Relaxed surfaces of GeSi17C18 (Pm)

Miller indices refer to the conventional cell with roughly a = 5.3 Å, b = 3.1 Å, c = 22.5 Å, beta = 90.0°. A slab's termination, or an adsorbate's site, needn't be the most stable one. Unless it was free, the lattice is the bulk crystal's, which may come from another functional.

A (010) slab (72 C, 4 Ge and 68 Si atoms), relaxed in r2SCAN+rVV10 with the first 72 atoms held:
144
Lattice="5.2967 0 0 0.0023 22.5349 0 0 0 24.6037" pbc="T T F"
C 1.813 0.648 10.008
Si 1.774 2.528 10.008
C 0.004 3.141 10.008
Si 0.003 5.023 10.008
C 1.766 5.651 10.008
Si 1.766 7.524 10.008
C 3.533 8.136 10.008
Si 3.533 10.014 10.008
C 1.767 10.634 10.008
Si 1.767 12.513 10.008
C 3.533 13.133 10.008
Si 3.533 15.006 10.008
C 5.297 15.624 10.008
Si 5.297 17.503 10.008
C 3.528 18.124 10.008
Si 3.525 20.006 10.008
C 0.002 20.579 10.008
Ge 5.298 22.529 10.008
Si 2.65 0.009 11.537
C 4.367 0.669 11.537
Si 4.408 2.536 11.537
C 2.647 3.157 11.537
Si 2.648 5.031 11.537
C 4.416 5.646 11.537
Si 4.416 7.521 11.537
C 0.884 8.138 11.537
Si 0.884 10.015 11.537
C 4.415 10.634 11.537
Si 4.415 12.512 11.537
C 0.884 13.135 11.537
Si 0.883 15.009 11.537
C 2.651 15.62 11.537
Si 2.65 17.497 11.537
C 0.889 18.115 11.537
Si 0.891 19.99 11.537
C 2.649 20.652 11.537
C 1.813 0.648 13.066
Si 1.774 2.528 13.066
C 0.004 3.141 13.066
Si 0.003 5.023 13.066
C 1.766 5.651 13.066
Si 1.766 7.524 13.066
C 3.533 8.136 13.066
Si 3.533 10.014 13.066
C 1.767 10.634 13.066
Si 1.767 12.513 13.066
C 3.533 13.133 13.066
Si 3.533 15.006 13.066
C 5.297 15.624 13.066
Si 5.297 17.503 13.066
C 3.528 18.124 13.066
Si 3.525 20.006 13.066
C 0.002 20.579 13.066
Ge 5.298 22.529 13.066
Si 2.65 0.009 14.596
C 4.367 0.669 14.596
Si 4.408 2.536 14.596
C 2.647 3.157 14.596
Si 2.648 5.031 14.596
C 4.416 5.646 14.596
Si 4.416 7.521 14.596
C 0.884 8.138 14.596
Si 0.884 10.015 14.596
C 4.415 10.634 14.596
Si 4.415 12.512 14.596
C 0.884 13.135 14.596
Si 0.883 15.009 14.596
C 2.651 15.62 14.596
Si 2.65 17.497 14.596
C 0.889 18.115 14.596
Si 0.891 19.99 14.596
C 2.649 20.652 14.596
C 1.807 0.723 6.924
C 0.015 3.22 6.944
C 1.763 5.682 6.887
C 1.77 10.709 6.947
C 3.527 13.166 6.888
C 0.008 20.594 6.854
C 3.514 8.205 6.969
C 5.276 15.695 6.969
C 3.526 18.191 6.954
Ge 0.149 22.431 6.997
Si 1.609 2.452 7.123
Si 1.939 7.415 7.125
Si 3.36 9.937 7.13
Si 3.703 14.901 7.125
Si 5.124 17.428 7.129
Si 3.689 19.917 7.145
Si 0.173 4.945 7.15
Si 1.935 12.434 7.151
Si 2.65 0.03 8.41
C 4.368 0.685 8.39
Si 4.414 2.552 8.406
Si 2.637 5.045 8.401
Si 4.42 7.542 8.429
C 0.875 8.163 8.438
Si 0.886 10.038 8.416
Si 4.402 12.528 8.401
Si 0.886 15.03 8.429
C 2.64 15.645 8.44
Si 2.648 17.519 8.421
Si 0.876 20.013 8.392
C 2.627 20.683 8.447
C 2.662 3.176 8.451
C 4.395 5.674 8.454
C 4.426 10.656 8.451
C 0.861 13.163 8.455
C 0.896 18.141 8.452
C 1.741 5.676 16.149
C 3.511 13.162 16.148
Ge 0.005 0.02 16.214
C 1.819 0.672 16.183
Si 1.777 2.55 16.193
C 0.008 3.149 16.165
Si 5.284 5.032 16.206
Si 1.769 7.543 16.174
C 3.522 8.16 16.166
Si 3.534 10.037 16.187
C 1.778 10.656 16.153
Si 1.754 12.528 16.202
Si 3.538 15.028 16.175
C 5.289 15.651 16.168
Si 0.005 17.53 16.191
C 3.541 18.149 16.153
Si 3.512 20.026 16.204
C 5.276 20.612 16.154
Si 4.236 2.45 17.509
Si 2.815 4.953 17.454
Si 4.588 7.413 17.478
Si 0.711 9.937 17.474
Si 4.583 12.433 17.453
Si 1.057 14.9 17.479
Si 2.482 17.419 17.474
Si 1.065 19.921 17.464
Si 2.832 22.434 17.524
C 0.865 8.205 17.636
C 2.633 15.687 17.636
C 2.648 3.231 17.664
C 4.411 5.679 17.715
C 4.418 10.708 17.656
C 0.879 13.166 17.714
C 0.897 18.196 17.663
C 2.645 20.688 17.711
C 4.375 0.725 17.767

A (010) slab (108 C, 6 Ge and 102 Si atoms), relaxed in r2SCAN+rVV10 with the first 72 atoms held:
216
Lattice="5.2967 0 0 0.0023 22.5349 0 0 0 30.7201" pbc="T T F"
C 1.813 0.648 13.066
Si 1.774 2.528 13.066
C 0.004 3.141 13.066
Si 0.003 5.023 13.066
C 1.766 5.651 13.066
Si 1.766 7.524 13.066
C 3.533 8.136 13.066
Si 3.533 10.014 13.066
C 1.767 10.634 13.066
Si 1.767 12.513 13.066
C 3.533 13.133 13.066
Si 3.533 15.006 13.066
C 5.297 15.624 13.066
Si 5.297 17.503 13.066
C 3.528 18.124 13.066
Si 3.525 20.006 13.066
C 0.002 20.579 13.066
Ge 5.298 22.529 13.066
Si 2.65 0.009 14.596
C 4.367 0.669 14.596
Si 4.408 2.536 14.596
C 2.647 3.157 14.596
Si 2.648 5.031 14.596
C 4.416 5.646 14.596
Si 4.416 7.521 14.596
C 0.884 8.138 14.596
Si 0.884 10.015 14.596
C 4.415 10.634 14.596
Si 4.415 12.512 14.596
C 0.884 13.135 14.596
Si 0.883 15.009 14.596
C 2.651 15.62 14.596
Si 2.65 17.497 14.596
C 0.889 18.115 14.596
Si 0.891 19.99 14.596
C 2.649 20.652 14.596
C 1.813 0.648 16.125
Si 1.774 2.528 16.125
C 0.004 3.141 16.125
Si 0.003 5.023 16.125
C 1.766 5.651 16.125
Si 1.766 7.524 16.125
C 3.533 8.136 16.125
Si 3.533 10.014 16.125
C 1.767 10.634 16.125
Si 1.767 12.513 16.125
C 3.533 13.133 16.125
Si 3.533 15.006 16.125
C 5.297 15.624 16.125
Si 5.297 17.503 16.125
C 3.528 18.124 16.125
Si 3.525 20.006 16.125
C 0.002 20.579 16.125
Ge 5.298 22.529 16.125
Si 2.65 0.009 17.654
C 4.367 0.669 17.654
Si 4.408 2.536 17.654
C 2.647 3.157 17.654
Si 2.648 5.031 17.654
C 4.416 5.646 17.654
Si 4.416 7.521 17.654
C 0.884 8.138 17.654
Si 0.884 10.015 17.654
C 4.415 10.634 17.654
Si 4.415 12.512 17.654
C 0.884 13.135 17.654
Si 0.883 15.009 17.654
C 2.651 15.62 17.654
Si 2.65 17.497 17.654
C 0.889 18.115 17.654
Si 0.891 19.99 17.654
C 2.649 20.652 17.654
C 0.013 20.586 6.806
C 1.814 0.725 6.873
C 0.015 3.224 6.906
C 1.768 5.684 6.855
C 3.521 8.205 6.946
C 1.768 10.706 6.926
C 3.53 13.161 6.863
C 5.283 15.688 6.945
C 3.527 18.184 6.927
Ge 0.159 22.425 6.938
Si 1.608 2.452 7.085
Si 0.178 4.948 7.121
Si 1.945 7.416 7.101
Si 3.359 9.935 7.111
Si 1.937 12.431 7.131
Si 3.709 14.895 7.103
Si 5.124 17.42 7.104
Si 3.695 19.91 7.108
C 4.375 0.683 8.328
Si 0.882 20.006 8.344
Si 2.661 0.027 8.355
Si 4.411 2.55 8.361
C 2.66 3.174 8.416
Si 2.643 5.042 8.365
C 4.399 5.673 8.428
Si 4.428 7.54 8.405
C 0.883 8.16 8.417
Si 0.882 10.034 8.393
C 4.423 10.654 8.433
Si 4.407 12.524 8.373
C 0.864 13.161 8.435
Si 0.894 15.027 8.407
C 2.648 15.641 8.419
Si 2.645 17.514 8.393
C 0.894 18.137 8.425
C 2.63 20.681 8.405
C 1.838 0.645 9.95
C 0.008 20.578 9.946
Ge 0.013 22.529 9.936
Si 1.774 2.526 9.977
C 5.288 3.132 9.965
Si 0.001 5.019 9.985
C 1.773 5.644 9.966
Si 1.778 7.518 9.989
C 3.549 8.134 9.985
Si 3.528 10.015 9.993
C 1.754 10.633 9.982
Si 1.765 12.514 9.993
C 3.539 13.13 9.971
Si 3.543 15.005 9.991
C 0.015 15.626 9.985
Si 5.291 17.508 9.988
C 3.512 18.127 9.979
Si 3.521 20.012 9.976
Si 2.649 0.012 11.507
C 4.378 0.664 11.495
Si 4.413 2.536 11.51
C 2.644 3.154 11.518
Si 2.642 5.031 11.514
C 4.416 5.644 11.523
Si 4.416 7.522 11.523
C 0.888 8.137 11.52
Si 0.886 10.018 11.521
C 4.413 10.636 11.525
Si 4.409 12.516 11.517
C 0.882 13.137 11.526
Si 0.883 15.013 11.523
C 2.654 15.623 11.521
Si 2.651 17.505 11.519
C 0.883 18.122 11.522
Si 0.882 20.001 11.506
C 2.648 20.656 11.517
Ge 5.293 0.003 19.22
C 1.825 0.646 19.215
Si 1.777 2.529 19.208
C 5.294 3.136 19.207
Si 5.291 5.023 19.208
C 1.763 5.649 19.197
Si 1.765 7.524 19.197
C 3.537 8.133 19.2
Si 3.535 10.017 19.199
C 1.765 10.636 19.195
Si 1.762 12.517 19.203
C 3.532 13.136 19.194
Si 3.534 15.011 19.197
C 0.006 15.627 19.201
Si 0.004 17.511 19.204
C 3.525 18.129 19.198
Si 3.519 20.015 19.209
C 0.002 20.584 19.202
Si 2.643 5.027 20.733
Si 4.427 7.514 20.732
C 0.899 8.135 20.736
Si 0.879 10.015 20.727
C 4.403 10.632 20.738
Si 4.415 12.513 20.727
C 0.892 13.132 20.75
Si 0.897 15.008 20.732
C 2.669 15.623 20.737
Si 2.648 17.503 20.733
C 0.877 18.12 20.747
Si 0.888 20 20.742
Si 2.661 0.004 20.761
C 4.388 0.664 20.79
Si 4.401 2.532 20.751
C 2.629 3.151 20.753
C 4.421 5.636 20.757
C 2.657 20.65 20.762
C 1.828 0.668 22.349
C 0.003 3.146 22.322
C 1.743 5.674 22.291
Si 1.777 7.54 22.314
C 3.53 8.156 22.303
Si 3.531 10.032 22.327
C 1.776 10.653 22.288
Si 1.761 12.523 22.347
C 3.516 13.159 22.285
Si 3.548 15.025 22.314
C 0.003 15.648 22.307
Si 0.005 17.526 22.338
C 3.542 18.145 22.297
C 5.282 20.61 22.311
Ge 0.018 0.015 22.394
Si 1.771 2.546 22.351
Si 5.287 5.027 22.362
Si 3.519 20.021 22.362
Si 2.818 4.953 23.598
Si 4.593 7.412 23.619
Si 0.711 9.933 23.61
Si 4.588 12.429 23.589
Si 1.065 14.894 23.618
Si 2.484 17.411 23.616
Si 1.073 19.913 23.616
Si 4.233 2.448 23.668
Si 2.841 22.43 23.69
C 2.646 3.233 23.816
C 0.871 8.203 23.775
C 4.417 10.705 23.794
C 2.642 15.68 23.776
C 0.899 18.188 23.81
C 4.381 0.725 23.941
C 4.412 5.68 23.865
C 0.884 13.16 23.857
C 2.651 20.681 23.869
